Relaxed surfaces of Ag4TeSe5 (I4/m)

Miller indices refer to the conventional cell with roughly a = 9.0 Å, c = 5.6 Å. A slab's termination, or an adsorbate's site, needn't be the most stable one. Unless it was free, the lattice is the bulk crystal's, which may come from another functional.

A (001) slab with OH added as an adsorbate (Ag12HOSe15Te3), relaxed in RPBE with the first 20 atoms held:
32
Lattice="9.0938 0 0 0 9.0938 0 0 0 20.0443" pbc="T T F"
Te 0 0 5.901
Se 4.547 4.547 5.914
Ag 3.514 1.921 5.995
Ag 7.173 3.514 5.995
Ag 1.921 5.58 5.995
Ag 5.58 7.173 5.995
Se 6.352 0.738 6.111
Se 0.738 2.742 6.111
Se 8.356 6.352 6.111
Se 2.742 8.356 6.111
Se 0 0 8.772
Ag 6.381 0.905 8.772
Se 3.788 1.845 8.772
Ag 0.905 2.713 8.772
Se 7.249 3.788 8.772
Te 4.547 4.547 8.772
Se 1.845 5.306 8.772
Ag 8.189 6.381 8.772
Se 5.306 7.249 8.772
Ag 2.713 8.189 8.772
Se 2.724 8.424 11.449
Se 6.366 0.65 11.451
Ag 3.466 1.959 11.53
Se 0.644 2.711 11.51
Ag 7.114 3.463 11.538
Ag 1.953 5.598 11.543
Se 8.426 6.369 11.483
Ag 5.593 7.125 11.543
Se 4.539 4.54 11.621
Te 9.084 9.068 11.649
O 9.067 8.994 13.67
H 0.187 0.801 13.982

A (001) slab with OH added as an adsorbate (Ag12HOSe15Te3), relaxed in RPBE with the first 20 atoms held:
32
Lattice="9.0938 0 0 0 9.0938 0 0 0 20.0443" pbc="T T F"
Te 0 0 5.901
Se 4.547 4.547 5.914
Ag 3.514 1.921 5.995
Ag 7.173 3.514 5.995
Ag 1.921 5.58 5.995
Ag 5.58 7.173 5.995
Se 6.352 0.738 6.111
Se 0.738 2.742 6.111
Se 8.356 6.352 6.111
Se 2.742 8.356 6.111
Se 0 0 8.772
Ag 6.381 0.905 8.772
Se 3.788 1.845 8.772
Ag 0.905 2.713 8.772
Se 7.249 3.788 8.772
Te 4.547 4.547 8.772
Se 1.845 5.306 8.772
Ag 8.189 6.381 8.772
Se 5.306 7.249 8.772
Ag 2.713 8.189 8.772
Ag 2.643 2.089 11.128
Se 6.361 0.647 11.434
Se 2.713 8.252 11.418
Ag 7.032 3.382 11.527
Se 8.25 6.533 11.481
Se 4.593 4.636 11.607
Ag 1.873 5.653 11.629
Ag 5.429 7.189 11.586
Te 8.976 9.008 11.639
Se 0.625 3.3 12.326
O 0.8 2.799 14.13
H 0.146 3.347 14.601

A (001) slab with O2H added as an adsorbate (Ag12HO2Se15Te3), relaxed in RPBE with the first 20 atoms held:
33
Lattice="9.0938 0 0 0 9.0938 0 0 0 20.0443" pbc="T T F"
Te 0 0 5.901
Se 4.547 4.547 5.914
Ag 3.514 1.921 5.995
Ag 7.173 3.514 5.995
Ag 1.921 5.58 5.995
Ag 5.58 7.173 5.995
Se 6.352 0.738 6.111
Se 0.738 2.742 6.111
Se 8.356 6.352 6.111
Se 2.742 8.356 6.111
Se 0 0 8.772
Ag 6.381 0.905 8.772
Se 3.788 1.845 8.772
Ag 0.905 2.713 8.772
Se 7.249 3.788 8.772
Te 4.547 4.547 8.772
Se 1.845 5.306 8.772
Ag 8.189 6.381 8.772
Se 5.306 7.249 8.772
Ag 2.713 8.189 8.772
Se 6.389 0.642 11.459
Ag 3.498 1.957 11.54
Se 0.658 2.723 11.498
Ag 7.127 3.462 11.536
Ag 1.969 5.606 11.542
Se 8.442 6.378 11.469
Ag 5.623 7.118 11.542
Se 2.739 8.427 11.452
Se 4.553 4.541 11.621
Te 0.022 9.085 11.604
O 9.022 9.012 13.747
O 1.038 0.578 14.383
H 0.681 1.482 14.511

A (001) slab with O2H added as an adsorbate (Ag12HO2Se15Te3), relaxed in RPBE with the first 20 atoms held:
33
Lattice="9.0938 0 0 0 9.0938 0 0 0 20.0443" pbc="T T F"
Te 0 0 5.901
Se 4.547 4.547 5.914
Ag 3.514 1.921 5.995
Ag 7.173 3.514 5.995
Ag 1.921 5.58 5.995
Ag 5.58 7.173 5.995
Se 6.352 0.738 6.111
Se 0.738 2.742 6.111
Se 8.356 6.352 6.111
Se 2.742 8.356 6.111
Se 0 0 8.772
Ag 6.381 0.905 8.772
Se 3.788 1.845 8.772
Ag 0.905 2.713 8.772
Se 7.249 3.788 8.772
Te 4.547 4.547 8.772
Se 1.845 5.306 8.772
Ag 8.189 6.381 8.772
Se 5.306 7.249 8.772
Ag 2.713 8.189 8.772
Ag 7.126 2.601 11.119
Se 0.875 2.734 11.425
Se 8.434 6.362 11.436
Ag 5.696 7.014 11.54
Se 2.551 8.217 11.479
Ag 3.435 1.837 11.611
Se 4.431 4.599 11.612
Ag 1.887 5.424 11.6
Te 0.082 8.963 11.637
Se 5.787 0.628 12.243
O 6.226 0.559 14.119
O 6.58 1.872 14.631
H 5.709 2.202 14.936
